Relaxed structures: amorphous Sn49Zn39Zr12 oxide

A learned potential made each cell by melting and quenching, and DFT then relaxed it at 0 K.

A cell of the glass, with its volume free (O63Sn19Zn15Zr5), relaxed in r2SCAN+rVV10:
102
Lattice="10.8051 0 0 0 10.8051 0 0 0 10.8051" pbc="T T T"
O 0.901 10.448 0.184
O 3.407 6.148 0.335
O 0.928 7.697 0.437
O 6.228 9.623 0.551
Sn 0.14 1.491 0.7
O 4.009 0.798 0.805
O 5.37 3.806 0.897
Zr 5.38 5.881 1.011
O 7.32 6.611 1.003
Zn 7.167 2.983 1.126
O 10.057 3.21 1.242
Sn 1.673 5.992 1.362
O 7.704 1.155 1.532
Sn 3.574 2.676 1.572
O 9.817 5.649 1.573
Sn 4.473 9.678 1.595
O 1.67 1.937 2.049
Zr 0.65 9.043 1.954
O 4.892 7.746 2.141
O 2.581 4.444 2.285
O 10.612 0.247 2.428
Sn 8.596 7.079 2.443
O 9.46 8.83 2.527
O 2.495 9.654 2.516
Zn 8.64 0.022 2.824
O 7.521 4.045 2.859
O 1.108 7.088 2.902
O 4.995 5.471 3.015
O 4.799 2.282 3.124
Zr 9.519 4.079 3.098
O 9.349 2.067 3.605
O 4.739 10.039 3.676
O 7.263 7.687 3.78
Sn 0.573 1.54 3.856
Sn 5.749 3.846 3.966
O 9.369 5.996 4.014
Sn 5.337 7.224 4.131
Zn 2.469 4.664 4.167
O 0.616 3.595 4.271
O 7.621 0.103 4.529
Zn 5.6 0.796 4.459
O 0.752 9.068 4.524
Sn 2.872 9.545 4.5
Zn 0.28 7.061 4.703
O 3.457 7.589 4.744
O 2.224 0.888 4.798
O 6.571 2.467 5.188
O 3.89 3.741 5.21
O 6.122 5.393 5.248
Zn 7.618 9.087 5.174
Sn 8.44 1.789 5.421
O 9.093 3.837 5.537
Zn 8.059 5.612 5.526
O 10.385 0.842 5.648
O 1.64 5.657 5.612
O 5.916 8.378 5.821
O 4.507 0.794 6.182
Sn 3.09 2.172 6.205
O 9.205 8.915 6.243
Sn 0.077 4.49 6.262
Sn 0.256 9.751 6.418
O 10.155 6.362 6.452
O 2.349 9.349 6.502
Zn 2.822 6.958 6.568
Zn 5.082 4.555 6.856
O 1.229 2.838 6.952
O 7.557 6.245 7.285
O 8.56 1.81 7.441
O 4.449 6.269 7.38
Zn 3.911 10.259 7.434
Sn 5.988 7.506 7.64
O 3.459 3.39 7.833
Sn 9.062 7.492 7.78
O 0.558 0.109 8.045
Zr 10.45 1.82 8.187
O 5.905 3.549 8.237
O 10.798 8.498 8.21
O 4.495 8.727 8.291
O 10.541 4.091 8.361
O 7.467 8.566 8.531
O 2.183 6.381 8.582
O 3.456 0.844 8.718
Zn 7.59 2.885 8.7
Zr 1.871 3.958 9.027
Sn 4.707 2.317 9.241
Zn 0.609 7.1 9.446
O 9.522 6.527 9.542
O 6.472 1.393 9.615
Sn 3.663 7.439 9.585
Zn 10.411 9.847 9.616
O 0.939 2.287 9.78
O 5.582 6.832 9.861
O 9.459 1.131 9.99
O 7.995 3.837 10.31
Zn 2.702 10.794 10.256
O 3.27 3.221 10.394
Sn 9.673 4.787 10.521
Zn 7.233 8.075 10.468
O 0.916 4.966 10.596
O 8.834 9.391 10.639
Sn 7.591 0.138 10.658
O 3.376 9.026 10.765

A cell of the glass, with its volume free (O61Sn19Zn15Zr4), relaxed in r2SCAN+rVV10:
99
Lattice="10.7613 0 0 0 10.7613 0 0 0 10.7613" pbc="T T T"
Sn 4.708 2.573 0.032
O 2.901 6.371 0.142
O 5.504 8.469 0.11
O 6.409 3.613 0.2
O 9.043 4.08 0.225
O 2.847 9.574 0.325
Zn 7.888 2.166 0.743
O 4.984 0.66 0.886
O 1.372 3.755 0.978
O 7.706 0.25 1.214
Zn 9.432 5.708 1.334
Zn 8.786 9.374 1.486
Zn 5.973 7.504 1.698
O 9.991 2.056 1.802
O 4.315 3.33 1.834
O 0.026 10.017 1.767
O 7.419 6.051 1.996
Zn 2.775 6.468 1.972
O 2.13 1.203 2.084
Sn 6.167 4.476 2.117
O 4.773 6.076 2.242
O 9.701 7.578 2.18
Zn 2.846 9.883 2.332
O 7.416 2.948 2.516
Sn 6.204 10.713 2.471
O 2.111 8.064 2.649
O 7.071 8.854 2.599
Sn 2.438 3.163 2.653
Sn 0.356 0.877 3.053
O 9.825 4.813 3.073
O 4.436 10.121 3.297
Sn 0.342 8.512 3.37
O 2.54 5.098 3.454
Zn 8.122 7.383 3.477
Sn 9.09 3.055 3.569
O 0.768 2.769 3.951
O 6.072 1.157 4.054
O 5.778 4.428 4.135
O 1.312 10.194 4.058
O 9.41 1.158 4.186
Sn 4.298 5.71 4.252
O 3.294 2.543 4.446
O 9.362 9.046 4.381
O 5.13 7.453 4.598
Zn 10.407 5.535 4.656
Zr 4.202 0.649 4.872
O 0.494 7.272 5.04
Zn 6.291 2.836 5.24
O 8.16 3.651 5.348
O 8.55 6.561 5.286
Sn 1.71 2.813 5.823
Zn 9.686 0.865 6.074
O 0.783 4.748 6.064
O 2.459 0.825 6.219
O 3.633 5.985 6.202
Zr 9.555 8.308 6.216
O 4.941 9.919 6.171
O 5.232 1.656 6.373
Sn 7.421 5.339 6.42
Sn 4.652 8.006 6.442
O 2.556 8.356 6.538
Sn 1.638 6.505 6.632
O 10.719 9.978 6.694
O 0.044 2.26 6.759
O 5.776 4.312 6.791
Zn 6.322 0.199 7.049
O 6.47 7.207 7.108
O 8.162 0.569 7.189
O 3.042 3.381 7.212
Sn 1.794 10.034 7.354
O 10.638 7.024 7.518
Zn 10.104 3.844 7.565
Zn 3.808 1.695 7.78
Sn 4.246 4.811 8.028
O 8.567 4.905 7.981
O 8.7 8.732 7.99
O 2.467 5.97 8.419
O 4.412 8.264 8.527
O 3.132 10.724 8.635
O 6.534 9.884 8.956
Sn 8.453 10.592 9.019
O 0.499 3.785 9.147
O 1.13 8.823 9.114
O 5.115 1.436 9.233
O 5.657 5.668 9.235
Sn 6.295 7.607 9.166
Zr 9.897 7.525 9.366
O 3.534 3.813 9.732
Zn 2.843 7.799 9.674
O 8.841 1.626 9.818
Zn 7.637 4.807 9.755
O 0.845 1.134 9.981
O 8.023 6.917 9.957
Zr 4.631 10.214 9.974
Sn 1.744 4.977 10.14
O 9.617 9.449 10.313
O 0.115 6.276 10.529
Sn 10.516 2.679 10.673
Sn 0.931 10.12 10.697

A cell of the glass, with its volume free (O63Sn19Zn15Zr5), relaxed in r2SCAN+rVV10:
102
Lattice="10.819 0 0 0 10.819 0 0 0 10.819" pbc="T T T"
O 8.14 4.794 0.033
O 0.285 5.033 0.25
O 2.137 6.843 0.338
Zn 4.938 5.634 0.393
O 5.745 3.844 0.513
Sn 0.833 3.109 0.56
Sn 8.781 10.562 0.776
O 4.233 1.74 1.036
Zr 7.845 2.987 0.981
O 5.101 7.515 1.03
O 1.212 1.219 1.124
Sn 3.254 8.27 1.061
Sn 9.433 5.799 1.222
O 10.073 9.581 1.938
Zn 3.063 0.71 2.042
Zn 1.694 5.679 1.976
Zn 6.51 8.258 2.086
O 2.261 9.776 2.099
O 9.007 1.258 2.214
Sn 4.726 3.278 2.232
O 3.695 5.098 2.172
O 7.245 10.028 2.151
O 8.901 4.15 2.412
O 8.148 7.1 2.41
O 1.132 3.75 2.477
Zn 0.03 0.509 2.622
O 6.625 2.338 2.601
O 10.775 6.544 2.588
O 2.78 7.376 2.92
Sn 9.794 8.132 3.26
O 3.456 2.168 3.516
Zr 7.442 0.57 3.703
O 5.547 4.63 3.714
O 5.588 7.523 3.928
Zr 4.083 6.081 4.038
Sn 2.242 9.087 4.028
O 3.944 10.165 4.062
Sn 1.718 2.968 4.225
O 0.875 1.083 4.27
Zn 9.246 3.934 4.3
Zn 7.271 6.627 4.284
O 0.296 9.259 4.263
Zn 6.426 3.229 4.565
O 6.78 9.776 4.809
O 5.947 1.344 4.921
O 2.798 4.68 4.948
O 8.765 7.909 4.937
O 8.979 0.044 5.056
Zn 4.043 1.025 5.227
O 0.138 3.761 5.168
O 3.203 7.813 5.344
Sn 5.017 9.026 5.382
O 8.088 2.854 5.497
O 8.179 5.443 5.464
O 0.464 6.942 5.833
Sn 0.009 0.062 5.862
O 2.718 2.374 6.079
Zn 0.983 5.141 6.075
O 1.773 9.878 6.173
O 4.739 5.949 6.34
Zr 8.077 9.248 6.394
Zn 9.485 6.594 6.462
O 5.685 3.389 6.597
Zn 6.747 1.541 6.75
O 6.253 8.107 6.678
O 4.463 10.498 6.712
Sn 3.847 4.239 6.802
Sn 7.483 4.31 7.016
Sn 1.716 7.981 6.972
O 10.01 9.622 7.227
O 10.805 1.641 7.262
O 2.201 5.349 7.555
O 7.39 10.769 7.595
Sn 1.903 2.079 7.903
O 9.369 4.789 7.882
O 8.618 7.67 7.866
O 3.425 8.162 7.957
Sn 5.217 7.049 8.092
O 7.78 2.661 8.246
O 6.689 5.659 8.333
O 3.586 3.078 8.431
Sn 9.715 2.9 8.638
Sn 3.857 10.06 8.618
O 2.144 0.348 8.732
O 0.776 7.594 8.7
O 0.843 3.342 9.059
O 5.027 0.811 9.242
Sn 9.887 8.612 9.176
O 5.503 8.901 9.175
Zn 8.326 6.051 9.302
O 4.125 5.93 9.442
Sn 6.683 10.573 9.433
Zr 2.046 5.487 9.659
Zn 4.444 2.578 10.126
O 8.031 9.314 10.177
O 10.386 10.299 10.176
O 9.436 7.135 10.5
O 3.078 9.643 10.476
Zn 1.398 10.631 10.55
O 7.499 1.103 10.737
O 9.745 2.539 10.658
O 2.637 3.897 10.781

A cell of the glass, with its volume free (O63Sn19Zn15Zr5), relaxed in r2SCAN+rVV10:
102
Lattice="10.7847 0 0 0 10.7847 0 0 0 10.7847" pbc="T T T"
Zn 0.607 6.452 0.021
O 2.008 7.764 0.219
Sn 3.768 6.652 0.309
O 10.162 2.324 0.434
O 5.588 5.747 0.486
O 7.969 7.967 0.506
Sn 6.107 1.495 0.732
Sn 1.357 2.289 0.843
O 0.972 4.357 0.846
Sn 9.575 0.387 0.868
Sn 9.639 4.271 1.146
O 4.487 8.572 1.117
Sn 2.479 9.626 1.091
O 0.92 0.324 1.426
Zn 6.347 7.278 1.377
O 7.608 3.708 1.506
O 10.219 6.269 1.596
O 4.982 2.652 1.914
O 3.54 0.261 2.11
O 9.841 9.454 2.108
O 3.177 6.106 2.213
O 6.577 0.247 2.29
Sn 9.008 7.678 2.265
Zn 5.102 9.876 2.55
O 2.005 2.726 2.652
Zn 1.708 4.719 2.676
O 1.713 8.851 2.839
O 9.583 0.931 2.885
Sn 6.122 4.07 2.863
O 10.079 3.875 3.041
O 6.322 6.015 3.047
O 7.139 8.368 2.974
Zr 3.604 1.875 3.504
Zr 0.358 10.335 3.639
Zn 7.631 10.19 3.742
Sn 2.746 7.261 3.822
O 7.168 2.783 4.039
O 4.439 8.662 3.974
O 4.516 3.734 4.059
O 9.363 7.01 4.111
Sn 9.194 2.44 4.156
O 1.388 5.808 4.281
O 2.216 0.238 4.593
Zn 10.241 5.306 4.558
Sn 5.98 7.346 4.563
O 4.884 0.6 4.744
O 9.928 9.457 4.984
O 8.107 0.75 5.162
O 10.735 1.237 5.19
O 4.246 6.32 5.198
O 2.748 2.733 5.296
O 9.484 3.797 5.544
O 2.2 8.304 5.461
O 7.042 8.952 5.457
Sn 3.603 9.845 5.609
Sn 6.34 1.68 5.661
O 7.267 6.339 5.695
Sn 3.995 4.248 6.04
Zr 8.765 7.72 5.987
O 5.866 3.444 6.348
Sn 1.684 1.426 6.387
Zn 1.254 6.798 6.445
Sn 9.58 0.081 6.543
O 10.194 6.402 6.679
O 4.712 8.667 6.809
Zn 6.951 4.962 6.969
O 2.52 5.353 7.042
O 3.202 0.333 7.162
Zn 6.407 9.587 7.234
Zn 9.693 3.11 7.335
O 6.146 0.727 7.365
O 0.629 10.584 7.397
O 9.004 9.22 7.456
O 0.811 2.781 7.56
O 5.139 5.434 7.671
Zr 3.855 7.038 7.709
O 8.888 1.437 7.774
O 3.616 3.067 7.825
O 8.352 4.276 8.04
O 1.966 7.836 8.047
O 7.965 7.101 8.194
Sn 9.457 5.831 8.586
Zr 1.989 4.007 8.748
Zn 7.294 1.294 8.853
Sn 0.888 9.247 8.943
Zn 3.554 0.983 9.008
Zn 4.881 3.985 9.019
O 6.844 9.622 9.123
O 0.434 5.185 9.173
O 10.344 7.658 9.436
O 4.493 7.698 9.452
Sn 8.514 8.652 9.455
O 3.299 5.225 9.769
O 6.197 2.881 9.889
O 2.314 10.236 9.944
O 2.42 2.35 10.007
O 9.989 10.089 9.988
Zn 5.208 9.363 10.096
O 4.882 0.456 10.327
O 8.759 5.239 10.431
Zn 6.976 4.57 10.533
O 7.856 0.893 10.75

A cell of the glass, with its volume free (O61Sn19Zn15Zr4), relaxed in r2SCAN+rVV10:
99
Lattice="10.6978 0 0 0 10.6978 0 0 0 10.6978" pbc="T T T"
Zr 3.737 0.921 0.111
O 8.048 1.689 0.135
Sn 7.369 3.59 0.318
O 9.661 10.527 0.321
Sn 7.47 10.545 0.59
Zn 1.51 3.05 0.745
O 7.686 8.594 0.701
O 3.392 2.687 1.037
O 1.096 5.033 0.973
Sn 3.087 8.515 0.952
O 5.069 7.77 1.106
Zn 10.533 9.023 1.133
O 5.6 0.318 1.175
O 9.023 3.769 1.449
Sn 9.832 5.676 1.637
Zr 9.801 1.615 1.719
O 4.163 5.206 1.774
O 3.063 10.259 1.899
O 6.185 3.319 2.086
Sn 6.773 7.707 2.221
O 7.841 6.044 2.271
O 10.175 7.579 2.263
O 8.084 0.653 2.526
O 1.05 2.172 2.509
Zn 2.182 5.683 2.45
O 2.524 7.528 2.559
Zn 6.188 1.39 2.673
Sn 4.142 3.397 2.778
O 0.058 10.411 2.801
Zn 6.601 4.958 3.341
Zr 1.895 0.246 3.463
O 3.991 1.515 3.514
O 10.457 5.076 3.524
O 7.677 8.865 3.579
O 9.629 2.312 3.791
O 2.479 4.219 3.778
O 5.747 6.9 3.791
Zn 9.797 8.793 3.849
Zn 3.901 7.509 3.876
Sn 0.675 3.303 4.215
O 5.136 4.054 4.537
O 4.883 9.305 4.593
O 6.626 1.546 4.653
O 7.855 4.405 4.741
O 1.862 9.388 4.734
Sn 8.586 1.055 4.82
Zn 4.889 0.663 5.026
O 1.474 1.636 5.161
Sn 9.295 5.693 5.241
Sn 6.566 8.375 5.16
O 10.222 7.423 5.256
O 3.036 6.641 5.365
O 9.168 10.027 5.458
Zn 3.482 4.814 5.563
Zn 1.366 7.494 5.603
Sn 6.609 3.313 5.854
O 0.017 4.23 5.909
O 7.567 6.876 5.895
Zn 3.351 9.269 5.895
O 3.778 0.361 6.507
O 8.468 2.364 6.506
O 3.283 3.348 6.807
O 6.668 9.447 6.871
Sn 2.303 1.525 7.086
O 5.954 1.963 7.267
O 5.872 4.6 7.26
Zn 8.771 9.543 7.297
O 9.006 5.477 7.372
O 3.836 8.436 7.537
Zn 6.973 6.15 7.589
Sn 9.974 3.622 7.723
O 1.104 7.542 7.704
O 0.618 2.176 7.997
O 1.385 10.422 8.044
Sn 4.646 3.275 8.338
O 9.133 0.468 8.366
O 8.892 8.105 8.514
Sn 5.463 9.145 8.483
Sn 7.479 1.625 8.612
Sn 10.23 6.66 8.572
O 0.557 4.935 8.688
Sn 2.265 8.744 8.797
O 3.484 1.707 8.893
O 8.405 3.397 8.977
O 6.058 7.293 8.987
O 6.641 10.533 9.348
Sn 0.169 0.713 9.461
O 3.797 4.666 9.495
O 5.945 2.666 9.805
Zn 1.99 5.331 9.875
O 3.929 9.597 9.891
Zn 7.794 7.252 10
O 3.108 7.061 10.091
O 9.467 6.32 10.421
O 6.722 5.402 10.526
O 1.817 0.606 10.617
O 10.619 2.341 10.644
O 1.283 8.673 10.576
Zr 4.805 5.952 10.695

A cell of the glass, with its volume free (O61Sn18Zn15Zr5), relaxed in r2SCAN+rVV10:
99
Lattice="10.6441 0 0 0 10.6441 0 0 0 10.6441" pbc="T T T"
O 6.616 3.951 0.123
Zn 9.509 10.506 0.232
O 1.251 3.981 0.272
O 6.553 6.573 0.253
O 7.706 9.605 0.297
Sn 4.699 0.228 0.559
O 0.58 1.155 0.614
O 9.244 6.802 0.568
O 2.742 10.169 0.794
Sn 10.383 2.937 1.241
Sn 2.885 4.774 1.163
Zr 7.984 5.108 1.174
O 8.786 1.631 1.277
Zr 0.253 7.416 1.478
Sn 6.723 8.284 1.489
O 5.973 1.331 1.672
O 0.025 9.424 1.661
O 3.497 3.131 2.13
O 5.038 9.349 2.07
Sn 1.439 0.051 2.297
Zn 7.652 0.579 2.42
O 4.186 5.784 2.43
O 1.566 5.939 2.367
O 9.734 4.516 2.46
Zn 5.479 2.841 2.72
O 7.338 6.704 2.669
O 7.088 3.99 2.843
O 0.775 2.042 2.932
O 7.665 9.361 3.023
O 3.165 0.642 3.228
Zn 5.877 5.542 3.325
O 10.233 7.251 3.501
O 2.293 8.445 3.55
Sn 4.187 9.613 3.913
Sn 2.838 2.612 3.974
Zr 3.03 6.466 3.985
Zr 0.115 5.157 4.117
O 8.421 1.041 4.239
O 0.711 10.394 4.223
Zn 8.34 7.204 4.334
O 2.052 4.421 4.375
O 4.719 7.703 4.36
Sn 10.33 1.441 4.637
O 4.724 2.856 4.567
Zn 8.035 3.908 4.577
O 5.723 0.018 4.715
Sn 0.567 8.467 4.874
O 10.055 3.366 4.996
Sn 7.567 9.94 5.022
O 6.38 5.301 5.209
O 9.114 5.648 5.283
O 1.283 6.608 5.351
O 9.349 9.031 5.419
O 1.667 1.915 5.504
O 7.103 8.041 5.636
O 3.368 9.884 5.737
O 3.886 5.816 5.778
Zn 5.527 3.675 6.107
Sn 5.578 6.907 6.087
O 7.508 3.215 6.381
Zn 5.247 0.49 6.563
O 10.144 0.912 6.634
Zr 2.124 0.281 6.773
O 7.413 0.341 6.895
Zn 0.816 3.085 6.923
Zn 2.367 5.797 6.931
O 0.898 9.072 6.859
Zn 8.64 5.013 7.035
O 3.827 1.567 7.192
Zn 9.65 9.668 7.311
Sn 8.603 1.973 7.481
O 5.525 9.438 7.578
O 9.831 3.58 7.843
O 2.023 4.231 7.925
O 5.172 3.854 8.007
O 5.305 6.804 8.108
O 2.703 7.289 8.102
O 1.551 1.7 8.328
O 8.404 8.736 8.415
O 7.643 5.57 8.529
O 10.453 6.467 8.47
O 2.779 9.878 8.595
Sn 3.47 2.983 8.666
Sn 4.213 8.439 8.662
Sn 1.006 8.031 8.806
Sn 7.015 10.05 8.953
O 8.483 1.049 9.24
Zn 0.095 4.682 9.343
Zn 8.645 7.037 9.284
Sn 5.843 5.234 9.384
O 0.204 9.811 9.407
O 5.903 0.92 9.669
Sn 1.796 0.472 9.868
O 3.905 4.734 10.085
O 3.433 1.704 10.244
O 5.226 9.042 10.24
Zn 7.262 2.12 10.618
O 9.277 4.02 10.585
O 1.562 7.426 10.636
